Relaxed structures from a DFT study of Ge on Si's site in Si2N2O (Cmc21)

They can include metastable forms and reference structures, such as a clean host or a free molecule. Learned potentials proposed many of the starting structures, and made any amorphous part.

A periodic cell (GeN64O32Si63), relaxed in HSE06:
160
Lattice="-4.4433 -8.2584 -9.7141 4.4433 8.2584 -9.7141 13.33 2.7528 0" pbc="T T T"
N 1.946 -0.678 -17.754
N 6.398 2.074 -17.756
N 11.378 2.074 -17.755
O 8.89 1.139 -17.249
O 13.329 3.899 -17.228
Si 1.573 0.829 -16.994
Si 7.318 0.827 -17.002
Si 10.461 0.821 -17.007
Si 11.755 3.582 -16.998
N 2.492 -2.071 -15.326
N 1.963 0.684 -15.325
N 6.952 0.684 -15.327
N 10.841 0.665 -15.339
N 2.499 3.432 -15.325
N 6.391 3.439 -15.329
N 11.371 3.433 -15.325
O 8.875 4.368 -14.865
O 8.886 -1.153 -14.814
O 0.006 -1.133 -14.835
O 4.463 1.603 -14.844
Si 1.576 -0.822 -14.572
Si 7.317 -0.825 -14.569
Si 10.459 -0.838 -14.574
Si 2.897 1.925 -14.576
Si 6.028 1.928 -14.577
Si 11.759 1.912 -14.591
Si 7.311 4.686 -14.581
Si 10.44 4.692 -14.6
N 2.489 -3.431 -12.899
N 6.392 -3.432 -12.896
N 1.955 -0.68 -12.9
N 6.938 -0.677 -12.898
N 10.823 -0.706 -12.898
N 11.396 2.005 -12.923
N 2.579 2.068 -12.895
N 6.399 2.077 -12.903
N 6.963 4.829 -12.902
N 10.762 4.876 -12.931
N 15.288 7.571 -12.894
O 13.423 4.017 -12.453
O -0.003 -4.365 -12.38
O 4.445 -1.608 -12.381
O 8.892 1.142 -12.373
O 4.467 3.937 -12.373
O 8.866 6.715 -12.354
Si 1.623 0.843 -12.153
Si -1.574 -4.691 -12.141
Si 1.571 -4.677 -12.142
Si 2.872 -1.926 -12.144
Si 6.017 -1.923 -12.142
Si 7.316 0.83 -12.143
Si 10.461 0.8 -12.139
Si 2.9 3.586 -12.142
Si 6.035 3.588 -12.145
Ge 11.762 3.599 -12.137
Si 7.303 6.344 -12.14
Si 10.433 6.366 -12.139
N -1.951 -4.832 -10.468
N 1.95 -4.826 -10.471
N 6.931 -4.826 -10.47
N 2.493 -2.074 -10.473
N 6.395 -2.072 -10.471
N 1.966 0.677 -10.475
N 6.938 0.681 -10.473
N 10.843 0.673 -10.465
N 2.503 3.431 -10.474
N 6.407 3.431 -10.473
N 6.921 6.184 -10.471
N 10.84 6.184 -10.473
N 11.382 8.938 -10.471
N 15.281 8.936 -10.47
N 11.389 3.435 -10.38
O 4.442 -3.896 -9.952
O 0.003 -1.146 -9.955
O 8.888 -1.146 -9.952
O 13.333 7.11 -9.951
O 0.001 -6.654 -9.948
O 4.451 1.612 -9.948
O 8.884 4.377 -9.947
O 4.438 7.118 -9.95
Si -1.573 -6.338 -9.712
Si 1.574 -6.334 -9.713
Si 2.869 -3.58 -9.714
Si 6.015 -3.579 -9.715
Si 1.577 -0.826 -9.719
Si 7.315 -0.826 -9.717
Si 10.461 -0.834 -9.709
Si 2.877 1.925 -9.713
Si 6.024 1.928 -9.714
Si 11.762 1.908 -9.684
Si 7.309 4.683 -9.711
Si 10.452 4.692 -9.685
Si 6.01 7.432 -9.71
Si 11.76 7.43 -9.713
Si 14.907 7.425 -9.718
Si 16.196 10.184 -9.713
N -1.952 -6.187 -8.041
N 2.489 -3.43 -8.044
N 6.394 -3.43 -8.044
N 1.946 -0.678 -8.046
N 6.934 -0.673 -8.049
N 10.836 -0.685 -8.037
N 2.492 2.071 -8.044
N 6.401 2.077 -8.043
N 11.389 2.06 -8.016
N 6.934 4.83 -8.04
N 10.825 4.83 -8.017
N 11.378 7.578 -8.041
N 15.285 7.573 -8.047
O -0.001 -4.364 -7.529
O 4.439 -1.605 -7.533
O 8.889 1.142 -7.524
O 4.444 3.893 -7.524
O 13.326 3.902 -7.52
O 8.883 6.66 -7.521
Si -1.572 -4.681 -7.284
Si 1.572 -4.677 -7.287
Si 2.866 -1.922 -7.29
Si 6.013 -1.918 -7.297
Si 1.569 0.829 -7.287
Si 7.315 0.83 -7.286
Si 10.458 0.819 -7.272
Si 2.872 3.577 -7.287
Si 6.018 3.582 -7.284
Si 11.754 3.581 -7.276
Si 7.311 6.337 -7.283
Si 10.454 6.342 -7.273
N 2.485 -2.066 -5.618
N 6.392 -2.062 -5.63
N 1.948 0.679 -5.615
N 6.941 0.683 -5.615
N 10.829 0.675 -5.602
N 2.495 3.426 -5.615
N 6.393 3.434 -5.613
N 11.375 3.434 -5.605
N 10.831 6.193 -5.603
O 8.886 -1.151 -5.086
O -0.009 -1.144 -5.105
O 4.446 1.604 -5.095
O 8.884 4.363 -5.093
Si 1.562 -0.826 -4.86
Si 7.313 -0.826 -4.858
Si 2.872 1.919 -4.857
Si 6.019 1.926 -4.857
Si 11.751 1.924 -4.854
Si 7.311 4.68 -4.856
Si 10.456 4.681 -4.852
Si 10.46 -0.836 -4.849
N 1.927 -0.684 -3.186
N 6.929 -0.668 -3.187
N 2.497 2.061 -3.185
N 6.398 2.077 -3.186
N 11.381 2.071 -3.181
O 8.891 1.14 -2.668
O 13.326 3.906 -2.661
Si 1.567 0.825 -2.427
Si 7.317 0.833 -2.429
Si 10.464 0.822 -2.427
Si 11.754 3.581 -2.427
N 1.95 0.677 -0.756

A periodic cell (GeN64O32Si63), relaxed in DD-r2SCAN (31.1% exact exchange):
160
Lattice="-4.4162 -8.2106 -9.6588 4.4162 8.2106 -9.6588 13.2486 2.7369 0" pbc="T T T"
N 1.929 -0.677 -17.651
N 6.354 2.059 -17.653
N 11.313 2.06 -17.652
O 8.835 1.134 -17.153
O 13.247 3.878 -17.132
Si 1.562 0.825 -16.897
Si 7.274 0.823 -16.905
Si 10.396 0.816 -16.91
Si 11.683 3.562 -16.901
N 2.482 -2.058 -15.237
N 1.946 0.682 -15.236
N 6.915 0.681 -15.238
N 10.769 0.663 -15.249
N 2.489 3.413 -15.236
N 6.346 3.42 -15.24
N 11.306 3.414 -15.235
O 0.005 -1.129 -14.754
O 4.435 1.591 -14.762
O 8.821 4.341 -14.783
O 8.832 -1.149 -14.733
Si 1.566 -0.818 -14.489
Si 7.273 -0.822 -14.486
Si 10.394 -0.835 -14.491
Si 2.879 1.913 -14.493
Si 5.99 1.916 -14.494
Si 11.688 1.9 -14.508
Si 7.267 4.657 -14.498
Si 10.375 4.663 -14.516
N 10.692 4.844 -12.855
N 2.479 -3.414 -12.824
N 6.347 -3.415 -12.821
N 1.938 -0.678 -12.825
N 6.9 -0.676 -12.823
N 10.752 -0.704 -12.822
N 11.331 1.992 -12.847
N 2.566 2.054 -12.82
N 6.354 2.063 -12.828
N 6.925 4.798 -12.827
N 15.189 7.525 -12.819
O 13.338 3.99 -12.382
O -0.003 -4.338 -12.313
O 4.417 -1.596 -12.313
O 8.837 1.137 -12.307
O 4.44 3.915 -12.306
O 8.812 6.677 -12.287
Si -1.564 -4.664 -12.072
Si 1.561 -4.65 -12.073
Si 2.854 -1.915 -12.074
Si 5.979 -1.912 -12.073
Si 1.611 0.838 -12.083
Si 7.272 0.826 -12.074
Si 10.396 0.796 -12.07
Si 2.883 3.565 -12.072
Si 5.996 3.568 -12.075
Ge 11.69 3.578 -12.068
Si 7.259 6.307 -12.071
Si 10.368 6.329 -12.07
N -1.934 -4.802 -10.407
N 1.932 -4.797 -10.409
N 6.893 -4.797 -10.409
N 2.482 -2.06 -10.411
N 6.35 -2.058 -10.409
N 1.948 0.675 -10.413
N 6.901 0.679 -10.411
N 10.772 0.671 -10.403
N 2.493 3.413 -10.412
N 6.362 3.413 -10.412
N 6.883 6.15 -10.409
N 10.768 6.15 -10.411
N 11.317 8.888 -10.409
N 15.182 8.886 -10.408
N 11.323 3.417 -10.321
O 0.001 -6.618 -9.895
O 4.414 -3.876 -9.898
O 0.002 -1.141 -9.902
O 8.833 -1.142 -9.899
O 4.423 1.6 -9.894
O 8.83 4.348 -9.894
O 4.411 7.075 -9.896
O 13.251 7.066 -9.898
Si -1.563 -6.303 -9.656
Si 1.564 -6.299 -9.658
Si 2.851 -3.561 -9.659
Si 5.977 -3.56 -9.659
Si 1.566 -0.822 -9.663
Si 7.27 -0.822 -9.662
Si 10.396 -0.83 -9.654
Si 2.86 1.913 -9.658
Si 5.986 1.915 -9.659
Si 7.265 4.655 -9.656
Si 5.972 7.388 -9.655
Si 11.689 7.386 -9.658
Si 14.815 7.381 -9.663
Si 16.097 10.124 -9.657
Si 11.69 1.897 -9.629
Si 10.387 4.663 -9.631
N -1.935 -6.154 -7.993
N 2.478 -3.413 -7.996
N 6.35 -3.413 -7.996
N 1.929 -0.676 -7.998
N 6.896 -0.672 -8.001
N 10.764 -0.683 -7.989
N 11.324 2.046 -7.969
N 2.481 2.057 -7.996
N 6.356 2.063 -7.995
N 6.896 4.799 -7.993
N 10.753 4.8 -7.971
N 11.313 7.532 -7.994
N 15.186 7.527 -8
O -0.001 -4.337 -7.489
O 4.411 -1.595 -7.493
O 8.834 1.137 -7.485
O 4.417 3.872 -7.485
O 13.244 3.881 -7.48
O 8.828 6.623 -7.481
Si 5.975 -1.906 -7.255
Si -1.562 -4.654 -7.242
Si 1.562 -4.65 -7.246
Si 2.849 -1.91 -7.248
Si 1.558 0.824 -7.245
Si 7.271 0.825 -7.245
Si 10.393 0.815 -7.231
Si 2.855 3.556 -7.245
Si 5.98 3.561 -7.243
Si 11.683 3.56 -7.234
Si 7.266 6.3 -7.241
Si 10.389 6.305 -7.232
N 2.475 -2.053 -5.584
N 6.348 -2.048 -5.595
N 1.931 0.677 -5.582
N 6.903 0.68 -5.581
N 10.757 0.673 -5.568
N 2.484 3.407 -5.581
N 6.348 3.416 -5.579
N 11.31 3.416 -5.572
N 10.759 6.159 -5.57
O -0.009 -1.14 -5.08
O 8.832 -1.147 -5.061
O 4.419 1.592 -5.069
O 8.829 4.335 -5.067
Si 1.551 -0.822 -4.832
Si 7.269 -0.823 -4.83
Si 10.395 -0.832 -4.821
Si 2.855 1.906 -4.829
Si 5.981 1.913 -4.829
Si 11.679 1.912 -4.826
Si 7.267 4.651 -4.828
Si 10.391 4.653 -4.825
N 1.909 -0.683 -3.166
N 6.892 -0.668 -3.167
N 2.486 2.046 -3.165
N 6.353 2.063 -3.166
N 11.316 2.057 -3.161
O 8.836 1.135 -2.656
O 13.244 3.885 -2.649
Si 1.556 0.821 -2.413
Si 7.272 0.828 -2.415
Si 10.399 0.818 -2.413
Si 11.682 3.56 -2.412
N 1.933 0.675 -0.75

A periodic cell (GeN64O32Si63), relaxed in r2SCAN:
160
Lattice="-4.4423 -8.2515 -9.7119 4.4423 8.2515 -9.7119 13.327 2.7505 0" pbc="T T T"
N 1.933 -0.682 -17.744
N 6.384 2.068 -17.747
N 11.388 2.068 -17.746
O 8.888 1.158 -17.256
O 13.326 3.915 -17.235
Si 1.57 0.83 -16.989
Si 7.319 0.829 -16.996
Si 10.456 0.822 -17.002
Si 11.754 3.581 -16.992
N 2.505 -2.066 -15.317
N 1.951 0.687 -15.316
N 6.963 0.687 -15.319
N 10.825 0.668 -15.33
N 2.511 3.432 -15.316
N 6.375 3.44 -15.32
N 11.381 3.433 -15.316
O 4.461 1.581 -14.852
O 8.872 4.344 -14.874
O 0.006 -1.152 -14.847
O 8.884 -1.172 -14.823
Si 1.573 -0.824 -14.568
Si 7.317 -0.828 -14.564
Si 10.453 -0.841 -14.569
Si 2.899 1.92 -14.571
Si 6.023 1.924 -14.572
Si 11.76 1.907 -14.587
Si 7.312 4.679 -14.577
Si 10.434 4.684 -14.595
N 2.501 -3.433 -12.891
N 6.376 -3.433 -12.888
N 1.939 -0.683 -12.892
N 6.949 -0.681 -12.89
N 10.807 -0.71 -12.889
N 11.41 1.996 -12.914
N 2.591 2.061 -12.887
N 6.384 2.071 -12.895
N 6.975 4.82 -12.894
N 10.742 4.865 -12.922
N 15.272 7.56 -12.886
O 13.42 4.039 -12.466
O -0.004 -4.342 -12.389
O 4.442 -1.586 -12.391
O 8.89 1.161 -12.383
O 4.466 3.953 -12.382
O 8.864 6.73 -12.363
Si -1.572 -4.685 -12.137
Si 1.568 -4.671 -12.138
Si 2.872 -1.922 -12.14
Si 6.012 -1.919 -12.138
Si 1.617 0.845 -12.149
Si 7.317 0.832 -12.139
Si 10.456 0.801 -12.134
Si 2.902 3.585 -12.138
Si 6.03 3.587 -12.141
Ge 11.764 3.598 -12.132
Si 7.304 6.34 -12.136
Si 10.427 6.362 -12.135
N -1.938 -4.824 -10.461
N 1.936 -4.819 -10.463
N 6.942 -4.819 -10.463
N 2.505 -2.068 -10.465
N 6.379 -2.066 -10.464
N 1.95 0.681 -10.468
N 6.949 0.684 -10.465
N 10.827 0.676 -10.457
N 2.515 3.432 -10.466
N 6.391 3.432 -10.466
N 6.932 6.182 -10.463
N 10.824 6.182 -10.465
N 11.392 8.934 -10.463
N 15.265 8.932 -10.462
N 11.401 3.436 -10.371
O 0.001 -6.668 -9.958
O 4.44 -3.913 -9.961
O 0.002 -1.167 -9.964
O 8.885 -1.165 -9.962
O 4.449 1.589 -9.957
O 8.882 4.351 -9.957
O 4.437 7.092 -9.96
O 13.329 7.083 -9.961
Si -1.57 -6.336 -9.708
Si 1.571 -6.332 -9.709
Si 2.87 -3.58 -9.711
Si 6.01 -3.579 -9.711
Si 1.573 -0.828 -9.715
Si 7.315 -0.828 -9.714
Si 10.455 -0.837 -9.705
Si 2.878 1.92 -9.71
Si 6.019 1.923 -9.711
Si 11.762 1.903 -9.681
Si 7.31 4.676 -9.708
Si 10.446 4.685 -9.682
Si 6.006 7.422 -9.707
Si 11.76 7.421 -9.71
Si 14.901 7.416 -9.715
Si 16.194 10.173 -9.709
N -1.939 -6.187 -8.034
N 2.5 -3.432 -8.037
N 6.38 -3.432 -8.037
N 1.933 -0.681 -8.039
N 6.945 -0.678 -8.042
N 10.819 -0.689 -8.03
N 2.503 2.065 -8.037
N 6.386 2.071 -8.036
N 11.398 2.053 -8.009
N 6.945 4.821 -8.033
N 10.809 4.822 -8.011
N 11.388 7.567 -8.034
N 15.268 7.563 -8.04
O -0.001 -4.341 -7.539
O 4.438 -1.585 -7.543
O 8.886 1.161 -7.534
O 4.443 3.909 -7.535
O 13.322 3.918 -7.53
O 8.881 6.674 -7.531
Si -1.57 -4.675 -7.281
Si 1.569 -4.671 -7.284
Si 2.868 -1.918 -7.286
Si 6.009 -1.914 -7.294
Si 1.565 0.83 -7.284
Si 7.316 0.831 -7.283
Si 10.452 0.821 -7.269
Si 2.873 3.576 -7.283
Si 6.013 3.581 -7.281
Si 11.754 3.579 -7.273
Si 7.311 6.333 -7.28
Si 10.449 6.338 -7.27
N 2.497 -2.061 -5.612
N 6.377 -2.057 -5.623
N 1.934 0.682 -5.609
N 6.951 0.685 -5.608
N 10.813 0.678 -5.595
N 2.507 3.426 -5.608
N 6.378 3.434 -5.607
N 11.385 3.435 -5.599
N 10.815 6.191 -5.597
O -0.009 -1.164 -5.116
O 8.884 -1.171 -5.098
O 4.445 1.582 -5.106
O 8.882 4.339 -5.103
Si 1.559 -0.828 -4.858
Si 7.314 -0.829 -4.855
Si 2.874 1.914 -4.855
Si 6.014 1.921 -4.854
Si 11.75 1.92 -4.851
Si 7.312 4.673 -4.854
Si 10.455 -0.838 -4.847
Si 10.45 4.674 -4.85
N 1.913 -0.689 -3.18
N 6.94 -0.673 -3.181
N 2.509 2.054 -3.179
N 6.383 2.071 -3.18
N 11.391 2.065 -3.175
O 8.889 1.158 -2.679
O 13.322 3.922 -2.673
Si 1.563 0.826 -2.425
Si 7.317 0.834 -2.427
Si 10.458 0.823 -2.425
Si 11.753 3.58 -2.425
N 1.936 0.68 -0.751
